Relaxed structures from a DFT study of these cases:
- B in place of one Al atom in the top plane of the Al-terminated θ-CuAl2(001) surface
- B in place of one Al atom 2.3 Å below the Al-terminated θ-CuAl2(001) surface
- B in place of one Al atom 4.7 Å below the Al-terminated θ-CuAl2(001) surface

They can include metastable forms, forms that only their symmetry keeps from distorting, and reference structures, such as a clean host or a free molecule. Many lattices were held, and may come from another functional. Learned potentials proposed many of the starting structures, and made any amorphous part.

A slab (47 Al, 1 B and 20 Cu atoms), relaxed in rev-vdW-DF2 with the first 24 atoms held:
68
Lattice="8.5418 0 0 0 8.5418 0 0 0 25.7" pbc="T T F"
Al 2.135 0.783 5.5
Al 5.054 2.135 5.5
Al 7.758 2.135 5.5
Al 2.135 3.488 5.5
Al 6.406 5.054 5.5
Al 0.783 6.406 5.5
Al 3.488 6.406 5.5
Al 6.406 7.758 5.5
Cu 0 0 6.717
Cu 4.271 0 6.717
Cu 0 4.271 6.717
Cu 4.271 4.271 6.717
Al 6.406 0.783 7.934
Al 0.783 2.135 7.934
Al 3.488 2.135 7.934
Al 6.406 3.488 7.934
Al 2.135 5.054 7.934
Al 5.054 6.406 7.934
Al 7.758 6.406 7.934
Al 2.135 7.758 7.934
Cu 0 0 9.15
Cu 4.271 0 9.15
Cu 0 4.271 9.15
Cu 4.271 4.271 9.15
Al 2.135 0.774 10.374
Al 5.044 2.135 10.354
Al 7.781 2.135 10.366
Al 2.135 3.496 10.374
Al 6.412 5.045 10.373
Al 0.778 6.406 10.371
Al 3.488 6.406 10.366
Al 6.412 7.767 10.373
Cu 0.005 0.003 11.57
Cu 0.005 4.269 11.57
Cu 4.272 4.274 11.556
Cu 4.272 8.539 11.556
Al 6.416 0.785 12.733
Al 3.493 2.135 12.735
Al 6.416 3.486 12.733
Al 5.052 6.406 12.749
Al 0.79 2.136 12.766
Al 2.145 5.052 12.763
Al 7.781 6.406 12.758
Al 2.145 7.761 12.763
Cu 4.278 0.013 13.971
Cu 0.036 4.274 14.008
Cu 4.278 4.257 13.971
Cu 0.036 8.538 14.008
Al 5.118 2.135 15.119
Al 6.425 5.021 15.091
Al 6.425 7.79 15.09
Al 2.193 0.767 15.188
Al 7.828 2.135 15.195
Al 2.194 3.504 15.188
Al 0.844 6.405 15.203
Al 3.567 6.406 15.234
Cu 0.03 4.294 16.513
Cu 4.382 4.379 16.506
Cu 4.382 8.433 16.505
Cu 0.03 8.518 16.513
B 5.388 6.407 16.618
Al 7.425 6.406 17.345
Al 0.991 2.135 17.425
Al 6.459 0.826 17.457
Al 3.645 2.135 17.469
Al 6.459 3.441 17.456
Al 2.18 5.086 17.495
Al 2.18 7.726 17.495

A slab (47 Al, 1 B and 20 Cu atoms), relaxed in rev-vdW-DF2 with the first 24 atoms held:
68
Lattice="8.5418 0 0 0 8.5418 0 0 0 25.7" pbc="T T F"
Al 2.135 0.783 5.5
Al 5.054 2.135 5.5
Al 7.758 2.135 5.5
Al 2.135 3.488 5.5
Al 6.406 5.054 5.5
Al 0.783 6.406 5.5
Al 3.488 6.406 5.5
Al 6.406 7.758 5.5
Cu 0 0 6.717
Cu 4.271 0 6.717
Cu 0 4.271 6.717
Cu 4.271 4.271 6.717
Al 6.406 0.783 7.934
Al 0.783 2.135 7.934
Al 3.488 2.135 7.934
Al 6.406 3.488 7.934
Al 2.135 5.054 7.934
Al 5.054 6.406 7.934
Al 7.758 6.406 7.934
Al 2.135 7.758 7.934
Cu 0 0 9.15
Cu 4.271 0 9.15
Cu 0 4.271 9.15
Cu 4.271 4.271 9.15
Al 6.41 5.045 10.35
Al 2.131 0.776 10.356
Al 5.069 2.137 10.36
Al 7.781 2.137 10.371
Al 2.131 3.497 10.358
Al 0.78 6.408 10.358
Al 3.491 6.408 10.362
Al 6.41 7.771 10.352
Cu 0.002 0.004 11.575
Cu 4.268 0.006 11.558
Cu 0.001 4.274 11.574
Cu 4.269 4.273 11.558
Al 6.406 0.791 12.744
Al 6.406 3.488 12.746
Al 2.132 5.067 12.747
Al 5.085 6.412 12.737
Al 0.763 2.141 12.785
Al 3.503 2.141 12.758
Al 7.792 6.411 12.766
Al 2.131 7.756 12.75
Cu 0.003 0.015 14.016
Cu 0.005 4.269 14.016
Cu 4.29 4.289 13.978
Cu 4.289 8.537 13.978
Al 3.41 6.413 15.024
Al 2.17 0.806 15.116
Al 5.055 2.142 15.145
Al 2.171 3.481 15.117
Al 6.421 5.064 15.101
Al 6.42 7.763 15.104
Al 7.753 2.142 15.208
Al 0.598 6.415 15.293
Cu 8.525 0.045 16.504
Cu 8.521 4.244 16.505
Cu 4.261 4.404 16.522
Cu 4.264 8.423 16.521
B 3.689 6.414 17.239
Al 2.039 5.035 17.44
Al 2.043 7.801 17.443
Al 6.376 0.829 17.478
Al 0.941 2.146 17.463
Al 3.606 2.143 17.491
Al 6.374 3.456 17.479
Al 5.881 6.41 17.457

A slab (47 Al, 1 B and 20 Cu atoms), relaxed in rev-vdW-DF2 with the first 24 atoms held:
68
Lattice="8.5418 0 0 0 8.5418 0 0 0 25.7" pbc="T T F"
Al 2.135 0.783 5.5
Al 5.054 2.135 5.5
Al 7.758 2.135 5.5
Al 2.135 3.488 5.5
Al 6.406 5.054 5.5
Al 0.783 6.406 5.5
Al 3.488 6.406 5.5
Al 6.406 7.758 5.5
Cu 0 0 6.717
Cu 4.271 0 6.717
Cu 0 4.271 6.717
Cu 4.271 4.271 6.717
Al 6.406 0.783 7.934
Al 0.783 2.135 7.934
Al 3.488 2.135 7.934
Al 6.406 3.488 7.934
Al 2.135 5.054 7.934
Al 5.054 6.406 7.934
Al 7.758 6.406 7.934
Al 2.135 7.758 7.934
Cu 0 0 9.15
Cu 4.271 0 9.15
Cu 0 4.271 9.15
Cu 4.271 4.271 9.15
Al 2.139 3.49 10.348
Al 6.414 5.069 10.338
Al 2.141 0.768 10.374
Al 5.075 2.131 10.35
Al 7.799 2.129 10.391
Al 0.793 6.418 10.353
Al 3.511 6.417 10.365
Al 6.42 7.78 10.375
Cu 4.285 4.262 11.532
Cu 4.285 0.02 11.572
Cu 0.02 4.298 11.558
Cu 0.031 8.531 11.612
Al 6.435 3.466 12.699
Al 2.162 5.086 12.716
Al 5.087 6.426 12.701
Al 6.461 0.745 12.784
Al 0.798 2.123 12.778
Al 3.504 2.133 12.757
Al 7.806 6.422 12.808
Al 2.179 7.775 12.799
Cu 4.291 4.289 13.923
Cu 4.321 0.005 14.022
Cu 0.027 4.316 13.968
Cu 0.078 8.415 14.134
Al 6.347 5.077 15.045
Al 5.087 2.18 15.134
Al 7.798 2.18 15.125
Al 2.184 3.556 15.104
Al 3.358 6.403 15.1
B 8.102 6.396 15.106
Al 2.179 0.832 15.212
Al 6.403 7.868 15.24
Cu 0.143 4.608 16.343
Cu 4.404 4.309 16.406
Cu 4.313 0.066 16.552
Cu 0.085 0.22 16.61
Al 6.444 1.101 17.441
Al 3.443 2.234 17.414
Al 0.812 2.464 17.445
Al 7.751 6.606 17.405
Al 2.146 7.586 17.368
Al 6.597 3.745 17.465
Al 2.327 5.001 17.517
Al 4.973 6.429 17.558

A slab (47 Al, 1 B and 20 Cu atoms), relaxed in rev-vdW-DF2 with the first 24 atoms held:
68
Lattice="8.5418 0 0 0 8.5418 0 0 0 25.7" pbc="T T F"
Al 2.135 0.783 5.5
Al 5.054 2.135 5.5
Al 7.758 2.135 5.5
Al 2.135 3.488 5.5
Al 6.406 5.054 5.5
Al 0.783 6.406 5.5
Al 3.488 6.406 5.5
Al 6.406 7.758 5.5
Cu 0 0 6.717
Cu 4.271 0 6.717
Cu 0 4.271 6.717
Cu 4.271 4.271 6.717
Al 6.406 0.783 7.934
Al 0.783 2.135 7.934
Al 3.488 2.135 7.934
Al 6.406 3.488 7.934
Al 2.135 5.054 7.934
Al 5.054 6.406 7.934
Al 7.758 6.406 7.934
Al 2.135 7.758 7.934
Cu 0 0 9.15
Cu 4.271 0 9.15
Cu 0 4.271 9.15
Cu 4.271 4.271 9.15
Al 0.785 6.407 10.34
Al 2.146 0.778 10.358
Al 5.06 2.136 10.365
Al 7.769 2.136 10.37
Al 2.147 3.492 10.358
Al 6.412 5.057 10.377
Al 3.494 6.407 10.383
Al 6.413 7.754 10.377
Cu 4.281 0.005 11.563
Cu 0.017 4.279 11.555
Cu 4.281 4.268 11.563
Cu 0.017 8.534 11.556
Al 6.433 0.784 12.731
Al 0.812 2.136 12.708
Al 6.431 3.488 12.731
Al 2.149 5.062 12.722
Al 5.091 6.409 12.743
Al 2.149 7.753 12.723
Al 3.54 2.138 12.764
Al 7.858 6.407 12.801
Cu 0.051 0.027 13.967
Cu 0.05 4.246 13.965
Cu 4.295 4.325 13.986
Cu 4.294 8.496 13.985
Al 2.194 0.799 15.107
Al 5.172 2.14 15.136
Al 7.871 2.139 15.121
Al 2.194 3.48 15.108
Al 6.477 5.066 15.085
Al 3.087 6.411 15.107
Al 6.476 7.76 15.088
Cu 4.412 0.056 16.426
Cu 4.411 4.222 16.425
Cu 0.214 4.422 16.437
Cu 0.211 8.407 16.44
B 1.148 6.417 16.537
Al 7.597 6.412 17.302
Al 6.618 0.823 17.385
Al 3.443 2.14 17.376
Al 6.619 3.474 17.387
Al 5.026 6.41 17.377
Al 0.794 2.146 17.466
Al 2.414 4.969 17.553
Al 2.416 7.859 17.555

A slab (47 Al, 1 B and 20 Cu atoms), relaxed in rev-vdW-DF2 with the first 24 atoms held:
68
Lattice="8.5418 0 0 0 8.5418 0 0 0 25.7" pbc="T T F"
Al 2.135 0.783 5.5
Al 5.054 2.135 5.5
Al 7.758 2.135 5.5
Al 2.135 3.488 5.5
Al 6.406 5.054 5.5
Al 0.783 6.406 5.5
Al 3.488 6.406 5.5
Al 6.406 7.758 5.5
Cu 0 0 6.717
Cu 4.271 0 6.717
Cu 0 4.271 6.717
Cu 4.271 4.271 6.717
Al 6.406 0.783 7.934
Al 0.783 2.135 7.934
Al 3.488 2.135 7.934
Al 6.406 3.488 7.934
Al 2.135 5.054 7.934
Al 5.054 6.406 7.934
Al 7.758 6.406 7.934
Al 2.135 7.758 7.934
Cu 0 0 9.15
Cu 4.271 0 9.15
Cu 0 4.271 9.15
Cu 4.271 4.271 9.15
Al 2.139 0.786 10.339
Al 2.139 3.487 10.339
Al 0.759 6.406 10.33
Al 5.051 2.136 10.368
Al 7.763 2.136 10.374
Al 6.425 5.036 10.363
Al 3.477 6.406 10.352
Al 6.426 7.776 10.362
Cu 0.008 0.036 11.581
Cu 0.007 4.236 11.582
Cu 4.315 4.28 11.58
Cu 4.315 8.533 11.578
Al 2.177 4.992 12.674
Al 2.177 7.817 12.67
Al 6.47 0.758 12.845
Al 0.797 2.136 12.819
Al 3.523 2.136 12.793
Al 6.47 3.516 12.849
Al 5.14 6.406 12.816
Al 7.861 6.407 12.788
Cu 4.304 4.301 14.006
Cu 4.305 8.511 14.002
Cu 0.106 4.351 14.102
B 1.271 6.408 14.052
Cu 0.106 8.464 14.099
Al 2.184 0.799 15.22
Al 5.037 2.134 15.157
Al 7.763 2.136 15.231
Al 2.185 3.48 15.228
Al 3.233 6.407 15.161
Al 6.415 5.061 15.272
Al 6.414 7.753 15.266
Al 0.294 6.407 15.95
Cu 4.207 4.374 16.484
Cu 4.2 8.445 16.474
Cu 8.475 0.168 16.649
Cu 8.483 4.103 16.653
Al 6.252 0.815 17.515
Al 6.262 3.435 17.507
Al 1.039 2.134 17.599
Al 3.689 2.138 17.563
Al 2.029 4.984 17.666
Al 2.026 7.842 17.666
Al 4.386 6.415 17.837

A slab (47 Al, 1 B and 20 Cu atoms), relaxed in rev-vdW-DF2 with the first 24 atoms held:
68
Lattice="8.5418 0 0 0 8.5418 0 0 0 25.7" pbc="T T F"
Al 2.135 0.783 5.5
Al 5.054 2.135 5.5
Al 7.758 2.135 5.5
Al 2.135 3.488 5.5
Al 6.406 5.054 5.5
Al 0.783 6.406 5.5
Al 3.488 6.406 5.5
Al 6.406 7.758 5.5
Cu 0 0 6.717
Cu 4.271 0 6.717
Cu 0 4.271 6.717
Cu 4.271 4.271 6.717
Al 6.406 0.783 7.934
Al 0.783 2.135 7.934
Al 3.488 2.135 7.934
Al 6.406 3.488 7.934
Al 2.135 5.054 7.934
Al 5.054 6.406 7.934
Al 7.758 6.406 7.934
Al 2.135 7.758 7.934
Cu 0 0 9.15
Cu 4.271 0 9.15
Cu 0 4.271 9.15
Cu 4.271 4.271 9.15
Al 6.389 5.064 10.349
Al 3.447 6.408 10.306
Al 2.118 0.77 10.358
Al 5.043 2.138 10.38
Al 7.762 2.136 10.36
Al 2.118 3.503 10.36
Al 0.713 6.408 10.435
Al 6.388 7.752 10.351
Cu 4.253 4.298 11.559
Cu 8.502 4.322 11.575
Cu 4.253 8.522 11.558
Cu 8.502 8.494 11.575
Al 6.378 0.778 12.75
Al 0.768 2.14 12.737
Al 2.169 5.022 12.746
Al 2.171 7.8 12.747
Al 3.506 2.14 12.756
Al 6.377 3.503 12.752
B 0.459 6.412 12.79
Al 5.131 6.412 12.763
Cu 8.485 4.357 13.936
Cu 8.487 8.47 13.937
Cu 4.227 4.292 14
Cu 4.227 8.533 13.999
Al 7.71 2.141 15.109
Al 0.721 6.412 15.122
Al 2.081 0.784 15.153
Al 5.011 2.142 15.172
Al 2.08 3.5 15.152
Al 6.352 5.083 15.153
Al 3.451 6.412 15.223
Al 6.353 7.749 15.153
Cu 8.488 4.287 16.425
Cu 8.489 8.54 16.425
Cu 4.233 0.006 16.499
Cu 4.233 4.279 16.499
Al 6.379 0.832 17.427
Al 0.723 2.143 17.406
Al 3.357 2.141 17.42
Al 6.379 3.457 17.429
Al 2.069 5.098 17.434
Al 7.712 6.413 17.44
Al 2.07 7.719 17.43
Al 5.063 6.413 17.483

A slab (47 Al, 1 B and 20 Cu atoms), relaxed in rev-vdW-DF2 with the first 24 atoms held:
68
Lattice="8.5418 0 0 0 8.5418 0 0 0 25.7" pbc="T T F"
Al 2.135 0.783 5.5
Al 5.054 2.135 5.5
Al 7.758 2.135 5.5
Al 2.135 3.488 5.5
Al 6.406 5.054 5.5
Al 0.783 6.406 5.5
Al 3.488 6.406 5.5
Al 6.406 7.758 5.5
Cu 0 0 6.717
Cu 4.271 0 6.717
Cu 0 4.271 6.717
Cu 4.271 4.271 6.717
Al 6.406 0.783 7.934
Al 0.783 2.135 7.934
Al 3.488 2.135 7.934
Al 6.406 3.488 7.934
Al 2.135 5.054 7.934
Al 5.054 6.406 7.934
Al 7.758 6.406 7.934
Al 2.135 7.758 7.934
Cu 0 0 9.15
Cu 4.271 0 9.15
Cu 0 4.271 9.15
Cu 4.271 4.271 9.15
Al 6.38 5.036 10.299
Al 6.38 7.78 10.3
Al 2.101 0.767 10.401
Al 5.032 2.136 10.383
Al 7.753 2.136 10.385
Al 2.102 3.507 10.401
Al 0.721 6.407 10.405
Al 3.467 6.407 10.428
Cu 4.269 4.288 11.574
Cu 8.455 4.38 11.608
Cu 8.455 8.435 11.609
Cu 4.269 8.527 11.574
B 7.387 6.407 11.745
Al 3.483 2.137 12.746
Al 6.414 0.769 12.793
Al 0.751 2.137 12.753
Al 6.414 3.501 12.794
Al 2.126 5.042 12.792
Al 5.421 6.407 12.78
Al 2.126 7.774 12.792
Cu 0.035 0.043 14.025
Cu 0.035 4.232 14.024
Cu 4.315 4.315 13.983
Cu 4.314 8.501 13.983
Al 0.781 6.409 15.104
Al 2.188 0.792 15.187
Al 5.082 2.138 15.154
Al 7.784 2.138 15.213
Al 2.189 3.485 15.187
Al 6.457 5.066 15.201
Al 3.532 6.408 15.173
Al 6.458 7.753 15.201
Cu 0.042 0.004 16.503
Cu 0.041 4.273 16.501
Cu 4.319 4.279 16.477
Cu 4.32 8.54 16.477
Al 0.918 2.139 17.443
Al 2.174 5.106 17.441
Al 2.177 7.714 17.441
Al 6.436 0.816 17.478
Al 3.535 2.139 17.481
Al 6.435 3.469 17.481
Al 5.151 6.41 17.475
Al 7.778 6.41 17.496
